Relaxed structures from a DFT study of these cases:
- MoCl5 adsorbed on a full inhibitor layer of butylphosphonic acid (bound by BuPO3H2 + OH* → PC4H10O3* + H2O; 1.4 per nm²) on amorphous WO3 with 4.1 OH per nm² (a model of tungsten's native oxide)
- the reaction MoCl5 → MoCl4* + Cl* at a full inhibitor layer of butylphosphonic acid (bound by BuPO3H2 + OH* → PC4H10O3* + H2O; 1.4 per nm²) on amorphous WO3 with 4.1 OH per nm² (a model of tungsten's native oxide)
- the reaction O-H* + MoCl5 → O-MoCl4* + HCl at a full inhibitor layer of butylphosphonic acid (bound by BuPO3H2 + OH* → PC4H10O3* + H2O; 1.4 per nm²) on amorphous WO3 with 4.1 OH per nm² (a model of tungsten's native oxide)
- the reaction [C4H9O3P]H* + MoCl5 → [C4H9O3P]MoCl4* + HCl at a full inhibitor layer of butylphosphonic acid (bound by BuPO3H2 + OH* → PC4H10O3* + H2O; 1.4 per nm²) on amorphous WO3 with 4.1 OH per nm² (a model of tungsten's native oxide)
- MoCl5 adsorbed on a full inhibitor layer of butylphosphonic acid (bound by BuPO3H2 + OH* → PC4H10O3* + H2O; 1.4 per nm²), less one molecule per cell, on amorphous WO3 with 4.1 OH per nm² (a model of tungsten's native oxide)
- the reaction MoCl5 → MoCl4* + Cl* at a full inhibitor layer of butylphosphonic acid (bound by BuPO3H2 + OH* → PC4H10O3* + H2O; 1.4 per nm²), less one molecule per cell, on amorphous WO3 with 4.1 OH per nm² (a model of tungsten's native oxide)
- the reaction [C4H9O3P]H* + MoCl5 → [C4H9O3P]MoCl4* + HCl at a full inhibitor layer of butylphosphonic acid (bound by BuPO3H2 + OH* → PC4H10O3* + H2O; 1.4 per nm²), less one molecule per cell, on amorphous WO3 with 4.1 OH per nm² (a model of tungsten's native oxide)
- the reaction O-H* + MoCl5 → O-MoCl4* + HCl at a full inhibitor layer of butylphosphonic acid (bound by BuPO3H2 + OH* → PC4H10O3* + H2O; 1.4 per nm²), less one molecule per cell, on amorphous WO3 with 4.1 OH per nm² (a model of tungsten's native oxide)

They can include metastable forms and reference structures, such as a clean host or a free molecule. Learned potentials proposed many of the starting structures, and made any amorphous part.

A slab (C8Cl5H24MoO79P2W24, net moment 1 μB), relaxed in r2SCAN+rVV10 with the first 41 atoms held:
143
Lattice="13 0 0 -6.5 11.2583 0 0 0 30" pbc="T T F"
O 9.265 6.312 6
O 4.03 7.802 6.834
O 5.083 1.396 6.901
O 6.802 7.093 6.995
W 8.525 6.497 7.505
O 9.619 2.319 7.848
W 5.19 7.299 7.954
O -4.59 11.031 8.09
O 8.461 4.839 8.161
O -3.351 7.589 8.39
W 5.209 1.922 8.495
O -0.436 8.037 8.541
O 4.078 3.421 8.591
O 6.772 2.964 8.651
O 0 2.267 8.779
O 4.562 5.848 8.786
O 1.914 5.646 9.039
W 8.707 3.062 9.056
O 5.324 8.605 9.173
O 6.236 0.538 9.312
O -2.498 9.727 9.434
O 3.776 1.086 9.534
O 7.17 6.813 9.628
W -1.751 8.041 9.59
W 3.143 4.679 9.686
W -3.952 10.958 9.659
O -5.116 9.355 10.006
O -2.032 6.262 10.066
O 8.383 1.628 10.191
O 9.856 3.882 10.182
O 2.038 3.284 10.321
W 0.402 2.379 10.408
O 1.269 0.734 10.642
W 6.707 8.163 10.662
O -0.513 4.042 10.75
W 7.045 0.512 11.014
O 11.819 1.503 11.228
O 2.555 7.682 11.188
O 1.342 10.29 11.179
O 3.686 5.254 11.291
O -0.996 8.367 11.286
O 5.683 9.829 11.282
W -1.929 4.951 11.42
O 5.272 7.312 11.637
O 5.384 0.183 11.763
O -3.485 10.357 11.791
O 9.228 5.711 11.963
O 7.769 7.901 12.176
W 5.105 11.223 12.183
O -1.015 6.089 12.45
W 3.573 7.037 12.383
O 7.216 1.734 12.507
O 3.224 1.603 12.691
O 10.572 3.71 12.748
O 3.451 10.98 12.66
O 0.661 2.73 12.761
W 3.906 0.074 12.972
W -0.722 8.128 13.219
W 8.75 6.772 13.311
O 1.014 8.713 13.297
O -2.722 7.692 13.371
O 2.267 6.057 13.461
O 3.582 8.46 13.573
O -1.359 9.689 13.679
O 6.078 11.208 13.651
O 4.58 5.837 13.991
O 7.219 5.953 13.983
O 7.943 0.018 14.333
O 5.319 0.933 14.259
W 6.829 1.874 14.338
O 2.661 3.521 14.443
W 2.33 9.745 14.396
O 8.68 2.838 14.515
W 0.795 3.14 14.457
O 6.147 3.462 14.468
O 9.676 5.427 14.531
W 10.222 3.702 14.624
O -0.811 4.013 14.646
O -3.675 10.775 14.587
O 10.954 1.777 14.786
O -0.549 7.287 14.845
O -4.748 8.263 14.81
W 3.039 5.304 15.034
O 3.938 10.451 15.323
O 0.521 1.645 15.369
W 6.078 5.636 15.474
H -0.923 6.675 15.52
W 11.775 0.401 15.603
W -4.593 9.743 15.735
O 1.243 4.695 15.783
O 1.719 9.058 15.838
O 6.715 10.253 15.94
O 4.432 4.787 16.143
O 2.727 6.75 16.112
O 5.92 7.209 16.107
H 0.516 5.198 16.244
H 2.085 7.496 16.158
O 7.137 1.537 16.262
O 10.376 3.808 16.549
O 7.21 4.883 16.583
H 4.845 2.764 16.864
O -0.906 5.66 17.022
O -3.745 8.843 17.155
O 11.633 0.833 17.26
Cl -1.06 9.903 17.387
Cl 2.366 0.274 17.51
P -1.555 4.417 17.544
H 7.658 3.913 17.562
P 6.861 1.95 17.718
H -0.771 2.385 17.745
O -0.442 3.314 17.715
C 5.137 2.357 17.836
H 4.614 1.403 17.933
H 2.843 3.641 17.974
O 7.786 3.089 18.18
H 0.288 11.209 18.457
O 7.257 0.784 18.676
H 5.214 4.3 18.75
Mo -3.008 9.556 18.742
C 4.739 3.333 18.943
C 3.222 3.509 18.992
H -3.044 5.492 18.98
H 9.863 3.753 19.135
C -2.437 4.588 19.082
H 2.765 2.588 19.365
H 3.203 5.625 19.451
C 2.797 4.692 19.848
Cl -1.936 7.895 19.815
Cl -4.979 9.105 19.831
H 5.108 2.988 19.914
H 1.71 4.785 19.872
H 10.582 1.877 20.025
H -0.187 2.989 20.131
H -0.747 5.374 20.193
Cl -2.391 11.212 20.165
C -1.557 4.654 20.341
C -0.974 3.319 20.812
H 3.147 4.586 20.878
C 10.994 2.209 20.981
H -2.184 5.064 21.139
H 11.444 1.334 21.452
H 10.159 2.535 21.606
H -0.482 3.504 21.772

A slab (C8Cl5H24MoO79P2W24, net moment 1 μB), relaxed in r2SCAN+rVV10 with the first 41 atoms held:
143
Lattice="13 0 0 -6.5 11.2583 0 0 0 30" pbc="T T F"
O 9.265 6.312 6
O 4.03 7.802 6.834
O 5.083 1.396 6.901
O 6.802 7.093 6.995
W 8.525 6.497 7.505
O 9.619 2.319 7.848
W 5.19 7.299 7.954
O -4.59 11.031 8.09
O 8.461 4.839 8.161
O -3.351 7.589 8.39
W 5.209 1.922 8.495
O -0.436 8.037 8.541
O 4.078 3.421 8.591
O 6.772 2.964 8.651
O 0 2.267 8.779
O 4.562 5.848 8.786
O 1.914 5.646 9.039
W 8.707 3.062 9.056
O 5.324 8.605 9.173
O 6.236 0.538 9.312
O -2.498 9.727 9.434
O 3.776 1.086 9.534
O 7.17 6.813 9.628
W -1.751 8.041 9.59
W 3.143 4.679 9.686
W -3.952 10.958 9.659
O -5.116 9.355 10.006
O -2.032 6.262 10.066
O 8.383 1.628 10.191
O 9.856 3.882 10.182
O 2.038 3.284 10.321
W 0.402 2.379 10.408
O 1.269 0.734 10.642
W 6.707 8.163 10.662
O -0.513 4.042 10.75
W 7.045 0.512 11.014
O 11.819 1.503 11.228
O 2.555 7.682 11.188
O 1.342 10.29 11.179
O 3.686 5.254 11.291
O -0.996 8.367 11.286
O 5.684 9.831 11.283
W -1.928 4.951 11.421
O 5.273 7.313 11.639
O 5.384 0.183 11.762
O -3.485 10.358 11.798
O 9.229 5.706 11.966
O 7.774 7.894 12.171
W 5.105 11.225 12.185
O -1.014 6.091 12.45
W 3.572 7.038 12.383
O 7.216 1.733 12.507
O 3.227 1.611 12.681
O 3.45 10.982 12.665
O 0.655 2.723 12.766
O 10.578 3.712 12.753
W 3.908 0.083 12.97
W -0.722 8.132 13.218
W 8.75 6.769 13.312
O 1.01 8.722 13.297
O -2.721 7.684 13.382
O 2.264 6.06 13.462
O 3.58 8.462 13.571
O -1.366 9.69 13.677
O 6.082 11.21 13.65
O 4.576 5.84 13.992
O 7.218 5.954 13.986
O 7.941 0.024 14.342
O 5.317 0.941 14.256
W 6.827 1.884 14.336
O 2.657 3.526 14.432
W 2.333 9.753 14.394
O 8.682 2.836 14.516
W 0.794 3.137 14.461
O 6.144 3.472 14.455
O 9.676 5.424 14.537
W 10.225 3.7 14.63
O -3.682 10.798 14.593
O -0.806 4.019 14.652
O 10.962 1.777 14.786
O -0.538 7.286 14.844
O -4.769 8.28 14.781
W 3.032 5.305 15.035
O 3.942 10.453 15.32
O 0.528 1.644 15.381
W 6.072 5.642 15.472
H -0.926 6.664 15.498
W 11.781 0.4 15.605
W -4.588 9.744 15.723
O 1.25 4.678 15.805
O 1.729 9.059 15.836
O 6.718 10.255 15.942
O 4.426 4.79 16.143
O 2.715 6.751 16.109
O 5.915 7.215 16.104
H 2.079 7.503 16.155
O 7.122 1.566 16.262
H 0.525 5.179 16.272
O 10.382 3.797 16.554
O 7.202 4.889 16.586
H 4.846 2.851 16.932
O -0.901 5.639 17.047
O -3.645 8.795 17.061
Cl -1.03 10.056 17.139
O 11.629 0.829 17.262
Cl 2.332 0.169 17.595
H 7.633 3.936 17.558
P -1.565 4.405 17.569
P 6.854 1.965 17.724
H -0.795 2.365 17.773
O -0.467 3.295 17.777
H 4.596 1.414 17.896
C 5.131 2.366 17.87
O 7.768 3.112 18.184
H 2.882 3.808 18.153
H 0.339 11.212 18.415
Mo -2.812 9.458 18.613
O 7.275 0.793 18.667
H 5.253 4.228 18.942
H -3.074 5.477 19.03
C 4.756 3.259 19.053
C 3.245 3.463 19.127
H 9.818 3.726 19.097
C -2.477 4.563 19.094
H 2.76 2.499 19.308
Cl -1.488 7.856 19.465
Cl -4.628 8.753 19.835
H 5.119 2.825 19.991
H 3.292 5.438 20.021
Cl -2.242 11.075 20.103
C 2.844 4.459 20.205
H 1.76 4.588 20.233
H -0.97 3.637 20.317
C -1.615 4.519 20.36
H -0.951 5.387 20.399
H 8.928 5.816 21.064
H 3.168 4.123 21.193
H 9.911 3.555 21.587
C -2.464 4.454 21.63
C 9.659 5.677 21.863
H -2.741 6.588 21.918
H -1.791 4.32 22.482
H 9.105 5.585 22.797

A slab (C8Cl4H23MoO79P2W24, net moment 1 μB), relaxed in r2SCAN+rVV10 with the first 41 atoms held:
141
Lattice="13 0 0 -6.5 11.2583 0 0 0 30" pbc="T T F"
O 9.265 6.312 6
O 4.03 7.802 6.834
O 5.083 1.396 6.901
O 6.802 7.093 6.995
W 8.525 6.497 7.505
O 9.619 2.319 7.848
W 5.19 7.299 7.954
O -4.59 11.031 8.09
O 8.461 4.839 8.161
O -3.351 7.589 8.39
W 5.209 1.922 8.495
O -0.436 8.037 8.541
O 4.078 3.421 8.591
O 6.772 2.964 8.651
O 0 2.267 8.779
O 4.562 5.848 8.786
O 1.914 5.646 9.039
W 8.707 3.062 9.056
O 5.324 8.605 9.173
O 6.236 0.538 9.312
O -2.498 9.727 9.434
O 3.776 1.086 9.534
O 7.17 6.813 9.628
W -1.751 8.041 9.59
W 3.143 4.679 9.686
W -3.952 10.958 9.659
O -5.116 9.355 10.006
O -2.032 6.262 10.066
O 8.383 1.628 10.191
O 9.856 3.882 10.182
O 2.038 3.284 10.321
W 0.402 2.379 10.408
O 1.269 0.734 10.642
W 6.707 8.163 10.662
O -0.513 4.042 10.75
W 7.045 0.512 11.014
O 11.819 1.503 11.228
O 2.555 7.682 11.188
O 1.342 10.29 11.179
O 3.686 5.254 11.291
O -0.996 8.367 11.286
O 5.707 9.825 11.354
W -1.94 4.944 11.452
O 5.274 7.3 11.636
O 5.382 0.203 11.741
O -3.489 10.414 11.759
O 9.249 5.702 11.999
O 7.765 7.881 12.181
W 5.117 11.242 12.224
O -0.999 6.088 12.437
W 3.574 7.041 12.376
O 7.249 1.692 12.523
O 3.232 1.72 12.593
O 3.463 11 12.715
O 10.605 3.734 12.837
W 3.874 0.183 12.926
O 0.612 2.862 12.916
W -0.732 8.186 13.182
W 8.746 6.779 13.347
O 2.332 6.015 13.44
O -2.703 7.681 13.36
O 0.982 8.684 13.39
O 3.566 8.463 13.577
O 12.573 0.057 13.694
O -1.397 9.721 13.66
O 4.615 5.834 14.023
O 7.242 5.894 14
O 5.291 0.949 14.203
W 6.806 1.889 14.33
O 6.116 3.478 14.358
O 1.447 11.257 14.418
O 8.634 2.841 14.506
W 2.427 9.784 14.484
O -3.731 10.945 14.471
W 0.732 3.254 14.597
O 9.688 5.462 14.585
W 10.175 3.707 14.721
O 2.603 3.498 14.759
O -0.613 7.167 14.831
O -0.917 4.051 14.881
O -4.697 8.148 14.859
O 10.898 1.831 15.017
H -1.429 6.675 15.013
W 3.118 5.328 15.066
H 0.481 5.847 15.301
O 3.991 10.455 15.348
O 0.447 1.76 15.534
O 1.106 5.103 15.486
W 6.133 5.522 15.503
W -4.568 9.773 15.576
W 11.823 0.45 15.758
O 1.808 9.006 15.889
O 6.796 10.389 16.043
O 4.477 4.694 16.157
O 2.924 6.756 16.19
O 6.003 7.084 16.176
H 2.352 7.573 16.177
O 6.914 1.605 16.253
O 7.217 4.704 16.61
O 10.064 3.876 16.65
O -3.601 9.643 16.972
O 11.617 0.697 17.415
H 8.923 6.568 17.384
H 4.444 0.724 17.646
P 7.384 1.54 17.72
H 7.209 3.705 17.655
O 8.84 1.067 17.786
Cl 1.738 3.353 18.127
P 10.516 3.98 18.142
O -0.98 4.442 18.058
Cl 0.269 7.127 18.148
H 0.014 10.666 18.121
H -2.581 7.068 18.167
H 9.54 1.716 18.257
O 7.191 2.938 18.354
C -3.569 6.637 18.352
H 6.67 7.094 18.516
C 6.358 0.384 18.593
C 4.874 0.755 18.653
H 2.137 0.216 18.751
O 10.369 2.682 18.857
H -4.324 8.568 18.892
H 4.77 1.784 19.012
Mo 0.612 5.091 18.985
C 9.558 5.243 18.958
H 8.575 4.784 19.087
H -2.322 10.05 19.18
C -4.359 7.554 19.291
C 7.186 7.138 19.478
H 6.783 0.319 19.601
C -2.396 11.069 19.572
C 2.641 0.201 19.721
H -3.007 5.297 19.963
Cl 2.52 5.783 20.047
H 7.091 6.16 19.956
H 6.657 7.856 20.106
H 2.544 1.194 20.165
H -3.85 7.586 20.262
H -4.396 10.755 20.358
H -1.916 11.064 20.558
Cl -0.358 4.612 20.932

A slab (C4Cl5H15MoO77PW24, net moment 1 μB), relaxed in r2SCAN+rVV10 with the first 41 atoms held:
127
Lattice="13 0 0 -6.5 11.2583 0 0 0 27.5" pbc="T T F"
O 9.265 6.312 6
O 4.03 7.802 6.834
O 5.083 1.396 6.901
O 6.802 7.093 6.995
W 8.525 6.497 7.505
O 9.619 2.319 7.848
W 5.19 7.299 7.954
O -4.59 11.031 8.09
O 8.461 4.839 8.161
O -3.351 7.589 8.39
W 5.209 1.922 8.495
O -0.436 8.037 8.541
O 4.078 3.421 8.591
O 6.772 2.964 8.651
O 0 2.267 8.779
O 4.562 5.848 8.786
O 1.914 5.646 9.039
W 8.707 3.062 9.056
O 5.324 8.605 9.173
O 6.236 0.538 9.312
O -2.498 9.727 9.434
O 3.776 1.086 9.534
O 7.17 6.813 9.628
W -1.751 8.041 9.59
W 3.143 4.679 9.686
W -3.952 10.958 9.659
O -5.116 9.355 10.006
O -2.032 6.262 10.066
O 8.383 1.628 10.191
O 9.856 3.882 10.182
O 2.038 3.284 10.321
W 0.402 2.379 10.407
O 1.269 0.734 10.642
W 6.707 8.163 10.662
O -0.513 4.042 10.75
W 7.045 0.512 11.014
O 11.819 1.503 11.228
O 2.555 7.682 11.188
O 1.342 10.29 11.179
O 3.686 5.254 11.291
O -0.996 8.367 11.286
W -1.934 4.951 11.446
O 5.706 9.818 11.35
O 5.288 7.288 11.64
O 5.37 0.199 11.738
O -3.499 10.409 11.765
O 9.26 5.698 12.03
O 7.765 7.86 12.188
W 5.113 11.237 12.223
O -0.996 6.102 12.432
W 3.581 7.057 12.374
O 7.257 1.656 12.521
O 3.22 1.705 12.625
O 3.46 11 12.693
O 10.66 3.742 12.837
W 3.871 0.166 12.938
O 0.575 2.873 12.982
W -0.736 8.173 13.184
O 2.402 5.984 13.415
W 8.74 6.782 13.37
O -2.711 7.677 13.389
O 0.982 8.671 13.398
O 3.563 8.447 13.594
O 12.559 0.024 13.703
O -1.399 9.708 13.652
O 7.245 5.855 14.035
O 4.65 5.855 14.114
O 5.292 0.92 14.227
W 6.802 1.864 14.338
O 8.633 2.879 14.375
O 6.102 3.46 14.379
O 7.947 0.022 14.455
W 2.377 9.755 14.505
O -3.736 10.909 14.491
O 9.696 5.455 14.618
W 0.713 3.233 14.665
W 10.168 3.697 14.69
O 2.603 3.483 14.77
O -0.607 7.171 14.834
O 10.867 1.779 14.93
O 8.257 8.15 14.857
O -0.944 4 14.983
W 3.083 5.289 15.085
H -1.43 6.74 15.107
H 0.449 5.897 15.181
O 1.077 5.138 15.315
O 3.984 10.428 15.339
O 0.401 1.703 15.546
W 6.089 5.454 15.481
W -4.621 9.772 15.6
W 11.776 0.437 15.743
O 1.771 9.062 15.923
O 6.732 10.384 16.079
O 7.086 1.802 16.241
O 4.471 4.654 16.172
O 2.831 6.702 16.208
O 6.116 6.947 16.285
H 7.243 3.503 16.633
O 9.97 3.708 16.64
O 7.179 4.487 16.63
H 7.533 1.06 16.662
H 2.082 6.837 16.845
O -3.69 9.603 17.008
O 11.438 0.768 17.391
H 8.981 6.552 17.483
Cl 1.739 3.54 17.808
P 10.355 3.849 18.134
Cl 0.476 6.714 18.115
O -1.179 4.265 18.206
H -2.504 6.699 18.377
H 10.631 1.739 18.458
C -3.564 6.448 18.475
H 6.789 7.395 18.604
O 10.094 2.484 18.834
H 8.267 4.628 18.82
C 9.287 4.997 18.948
H -3.98 8.434 19.144
Mo 0.406 4.691 19.397
C -4.217 7.417 19.46
C 7.273 7.255 19.573
H 6.991 6.266 19.944
H 9.539 4.913 20.011
H 6.855 7.988 20.265
Cl 0.022 2.688 20.439
H -3.748 7.28 20.44
Cl 2.243 5.276 20.542
Cl -1.009 5.752 20.886

A slab (C4Cl5H15MoO77PW24, net moment 1 μB), relaxed in r2SCAN+rVV10 with the first 41 atoms held:
127
Lattice="13 0 0 -6.5 11.2583 0 0 0 27.5" pbc="T T F"
O 9.265 6.312 6
O 4.03 7.802 6.834
O 5.083 1.396 6.901
O 6.802 7.093 6.995
W 8.525 6.497 7.505
O 9.619 2.319 7.848
W 5.19 7.299 7.954
O -4.59 11.031 8.09
O 8.461 4.839 8.161
O -3.351 7.589 8.39
W 5.209 1.922 8.495
O -0.436 8.037 8.541
O 4.078 3.421 8.591
O 6.772 2.964 8.651
O 0 2.267 8.779
O 4.562 5.848 8.786
O 1.914 5.646 9.039
W 8.707 3.062 9.056
O 5.324 8.605 9.173
O 6.236 0.538 9.312
O -2.498 9.727 9.434
O 3.776 1.086 9.534
O 7.17 6.813 9.628
W -1.751 8.041 9.59
W 3.143 4.679 9.686
W -3.952 10.958 9.659
O -5.116 9.355 10.006
O -2.032 6.262 10.066
O 8.383 1.628 10.191
O 9.856 3.882 10.182
O 2.038 3.284 10.321
W 0.402 2.379 10.407
O 1.269 0.734 10.642
W 6.707 8.163 10.662
O -0.513 4.042 10.75
W 7.045 0.512 11.014
O 11.819 1.503 11.228
O 2.555 7.682 11.188
O 1.342 10.29 11.179
O 3.686 5.254 11.291
O -0.996 8.367 11.286
O 5.682 9.829 11.308
W -1.929 4.965 11.42
O 5.265 7.303 11.637
O 5.399 0.191 11.769
O -3.486 10.378 11.774
O 9.248 5.731 11.976
O 7.744 7.877 12.194
W 5.11 11.233 12.206
O -1.005 6.09 12.448
W 3.571 7.044 12.381
O 7.268 1.714 12.516
O 3.263 1.655 12.617
O 10.555 3.704 12.738
O 3.452 10.995 12.699
O 0.644 2.673 12.76
W 3.88 0.111 12.96
W -0.706 8.166 13.215
W 8.773 6.79 13.346
O -2.708 7.705 13.333
O 1.026 8.775 13.301
O 2.301 6.071 13.5
O 3.6 8.473 13.565
O -1.374 9.711 13.662
O 6.088 11.22 13.666
O 7.235 5.887 14.008
O 4.601 5.843 14.057
O 5.321 0.943 14.248
W 6.812 1.887 14.311
O 7.947 0.048 14.435
W 0.78 3.134 14.444
O 2.63 3.535 14.379
O 6.113 3.482 14.371
W 2.367 9.781 14.4
O 8.675 2.839 14.54
O 9.691 5.429 14.521
O -3.702 10.892 14.531
W 10.236 3.688 14.6
O -0.793 4.053 14.612
O 10.986 1.81 14.761
O -0.55 7.321 14.83
O 8.292 8.146 14.873
W 3.003 5.276 15.088
O 3.957 10.498 15.345
O 0.525 1.679 15.43
W 6.038 5.537 15.395
H -0.863 6.68 15.519
W -4.64 9.765 15.619
W 11.79 0.45 15.676
O 1.815 9.016 15.826
O 1.253 4.622 15.853
O 4.394 4.697 16.134
O 6.698 10.383 16.054
O 2.705 6.711 16.168
O 6.032 7.037 16.186
H 2.133 7.521 16.192
O 7.087 1.738 16.31
H 0.511 5.133 16.306
H 8.005 1.497 16.509
O 10.37 3.843 16.53
O 7.092 4.601 16.607
H 7.108 3.634 16.736
Cl -0.796 10.065 16.844
O -0.861 5.681 16.9
O -3.803 9.608 17.083
Cl 4.249 1.712 17.156
O 11.517 0.981 17.282
H 8.857 6.332 17.377
P -1.723 4.639 17.55
H -2.803 7.325 17.946
H -1.1 2.607 18.037
Mo 6.047 0.701 18.099
O -0.83 3.532 18.222
Cl 8.259 0.066 18.341
C -3.546 6.588 18.26
C -2.821 5.334 18.762
H 6.794 6.003 18.89
H 8.152 8.139 18.925
H 9.48 4.543 19.053
Cl 6.574 2.654 19.263
C 8.546 7.202 19.324
H -2.207 5.566 19.639
C 7.393 6.305 19.751
Cl -1.412 11.039 19.895
H 7.738 5.395 20.247
H -3.846 7.475 20.194
H 6.736 6.823 20.451

A slab (C4H15O77PW24), relaxed in r2SCAN+rVV10 with the first 41 atoms held:
121
Lattice="13 0 0 -6.5 11.2583 0 0 0 27.5" pbc="T T F"
O 9.265 6.312 6
O 4.03 7.802 6.834
O 5.083 1.396 6.901
O 6.802 7.093 6.995
W 8.525 6.497 7.505
O 9.619 2.319 7.848
W 5.19 7.299 7.954
O -4.59 11.031 8.09
O 8.461 4.839 8.161
O -3.351 7.589 8.39
W 5.209 1.922 8.495
O -0.436 8.037 8.541
O 4.078 3.421 8.591
O 6.772 2.964 8.651
O 0 2.267 8.779
O 4.562 5.848 8.786
O 1.914 5.646 9.039
W 8.707 3.062 9.056
O 5.324 8.605 9.173
O 6.236 0.538 9.312
O -2.498 9.727 9.434
O 3.776 1.086 9.534
O 7.17 6.813 9.628
W -1.751 8.041 9.59
W 3.143 4.679 9.686
W -3.952 10.958 9.659
O -5.116 9.355 10.006
O -2.032 6.262 10.066
O 8.383 1.628 10.191
O 9.856 3.882 10.182
O 2.038 3.284 10.321
W 0.402 2.379 10.407
O 1.269 0.734 10.642
W 6.707 8.163 10.662
O -0.513 4.042 10.75
W 7.045 0.512 11.014
O 11.819 1.503 11.228
O 2.555 7.682 11.188
O 1.342 10.29 11.179
O 3.686 5.254 11.291
O -0.996 8.367 11.286
O 5.678 9.831 11.313
W -1.927 4.964 11.418
O 5.261 7.306 11.641
O 5.386 0.173 11.744
O -3.495 10.374 11.762
O 9.241 5.723 11.981
O 7.736 7.865 12.197
W 5.103 11.234 12.21
O -1.009 6.094 12.447
W 3.569 7.045 12.383
O 7.271 1.662 12.529
O 3.259 1.674 12.558
O 10.573 3.7 12.73
O 3.447 10.992 12.712
O 0.642 2.662 12.757
W 3.876 0.137 12.925
W -0.718 8.174 13.213
W 8.772 6.784 13.349
O -2.715 7.707 13.323
O 1.018 8.785 13.31
O 2.311 6.062 13.501
O 3.585 8.47 13.576
O -1.39 9.713 13.674
O 6.078 11.216 13.673
O 7.247 5.881 14.045
O 4.613 5.848 14.084
O 5.284 0.941 14.223
W 6.788 1.883 14.335
W 0.777 3.13 14.439
O 2.63 3.533 14.365
O 6.105 3.486 14.355
W 2.352 9.776 14.412
O 7.938 0.047 14.468
O 8.669 2.873 14.47
O 9.712 5.438 14.523
O -3.744 10.924 14.483
W 10.228 3.685 14.587
O -0.786 4.053 14.606
O 10.974 1.805 14.771
O -0.558 7.324 14.828
O -4.712 8.163 14.866
W 3.011 5.263 15.088
O 0.514 1.68 15.431
W 6.047 5.496 15.419
O 3.955 10.487 15.355
H -0.87 6.656 15.49
W -4.629 9.789 15.594
W 11.785 0.446 15.679
O 1.784 9.026 15.845
O 1.261 4.61 15.858
O 4.387 4.659 16.141
O 6.713 10.393 16.073
O 7.03 1.806 16.245
O 2.711 6.705 16.166
H 2.131 7.507 16.179
H 0.521 5.123 16.308
O 6.055 6.97 16.259
O 10.363 3.834 16.524
H 7.147 3.535 16.639
O 7.087 4.516 16.615
H 7.508 1.076 16.651
O -0.863 5.671 16.898
O -3.711 9.654 17.015
O 11.512 0.975 17.288
H 8.794 6.213 17.296
P -1.737 4.635 17.538
H -2.913 7.295 17.804
H -1.111 2.606 18.027
O -0.866 3.531 18.246
C -3.623 6.546 18.161
C -2.846 5.353 18.729
H 7.982 8.059 18.716
H 6.769 5.845 18.865
H 9.487 4.556 19.069
C 8.44 7.185 19.185
H -2.234 5.655 19.586
C 7.346 6.257 19.695
H -3.967 7.565 20.024
H 7.75 5.421 20.27
H 6.657 6.794 20.348

A slab (C4Cl5H15MoO77PW24, net moment 1 μB), relaxed in r2SCAN+rVV10 with the first 41 atoms held:
127
Lattice="13 0 0 -6.5 11.2583 0 0 0 27.5" pbc="T T F"
O 9.265 6.312 6
O 4.03 7.802 6.834
O 5.083 1.396 6.901
O 6.802 7.093 6.995
W 8.525 6.497 7.505
O 9.619 2.319 7.848
W 5.19 7.299 7.954
O -4.59 11.031 8.09
O 8.461 4.839 8.161
O -3.351 7.589 8.39
W 5.209 1.922 8.495
O -0.436 8.037 8.541
O 4.078 3.421 8.591
O 6.772 2.964 8.651
O 0 2.267 8.779
O 4.562 5.848 8.786
O 1.914 5.646 9.039
W 8.707 3.062 9.056
O 5.324 8.605 9.173
O 6.236 0.538 9.312
O -2.498 9.727 9.434
O 3.776 1.086 9.534
O 7.17 6.813 9.628
W -1.751 8.041 9.59
W 3.143 4.679 9.686
W -3.952 10.958 9.659
O -5.116 9.355 10.006
O -2.032 6.262 10.066
O 8.383 1.628 10.191
O 9.856 3.882 10.182
O 2.038 3.284 10.321
W 0.402 2.379 10.407
O 1.269 0.734 10.642
W 6.707 8.163 10.662
O -0.513 4.042 10.75
W 7.045 0.512 11.014
O 11.819 1.503 11.228
O 2.555 7.682 11.188
O 1.342 10.29 11.179
O 3.686 5.254 11.291
O -0.996 8.367 11.286
O 5.68 9.832 11.311
W -1.929 4.966 11.422
O 5.262 7.312 11.647
O 5.409 0.195 11.776
O -3.473 10.388 11.771
O 9.25 5.729 11.975
O 7.754 7.873 12.182
W 5.109 11.235 12.212
O -1.005 6.089 12.449
W 3.567 7.049 12.387
O 7.269 1.748 12.495
O 3.265 1.666 12.609
O 10.549 3.704 12.749
O 3.449 11.003 12.704
O 0.645 2.678 12.766
W 3.88 0.125 12.964
W -0.704 8.179 13.22
W 8.775 6.788 13.346
O -2.706 7.702 13.341
O 1.019 8.797 13.309
O 2.307 6.062 13.497
O 3.575 8.477 13.58
O -1.381 9.719 13.682
O 6.088 11.216 13.672
O 7.219 5.91 13.996
O 4.609 5.846 14.054
O 5.338 0.963 14.221
W 6.846 1.893 14.285
W 0.786 3.14 14.449
O 2.638 3.536 14.38
O 6.164 3.496 14.369
W 2.371 9.799 14.428
O 7.938 0.073 14.453
O 9.673 5.419 14.52
O -3.708 10.903 14.52
O 8.682 2.818 14.592
W 10.246 3.681 14.613
O -0.789 4.062 14.618
O 11.003 1.813 14.768
O -0.542 7.327 14.83
O 8.271 8.163 14.845
W 3.019 5.272 15.088
O 3.953 10.508 15.346
O 0.531 1.686 15.431
W 6.045 5.543 15.397
H -0.854 6.682 15.516
W -4.628 9.768 15.615
W 11.802 0.451 15.69
O 1.264 4.636 15.85
O 1.786 9.04 15.842
O 4.42 4.681 16.128
O 2.734 6.719 16.146
O 6.72 10.398 16.076
O 6.025 7.032 16.205
H 2.17 7.525 16.244
O 6.924 1.758 16.319
H 0.525 5.149 16.306
O 10.388 3.867 16.535
H 7.352 3.698 16.587
O 7.178 4.65 16.587
O -0.842 5.7 16.909
O -3.744 9.559 17.044
O 11.537 0.995 17.289
Cl 4.093 1.349 17.273
H 8.893 6.338 17.378
P -1.7 4.655 17.557
Mo 6.33 1.029 17.818
H -2.796 7.34 17.99
Cl -0.567 10.072 17.959
H -1.086 2.621 18.054
O -0.802 3.546 18.216
C -3.534 6.588 18.277
Cl 4.118 8.955 18.297
H 3.267 9.918 18.441
Cl 8.504 0.628 18.63
C -2.798 5.339 18.776
H 6.772 6.007 18.82
H 8.139 8.121 18.94
H 9.512 4.541 19.067
C 8.526 7.176 19.329
Cl 6.06 2.47 19.535
H -2.184 5.573 19.652
C 7.36 6.27 19.703
H 7.692 5.339 20.169
H -3.894 7.429 20.223
H 6.695 6.767 20.41
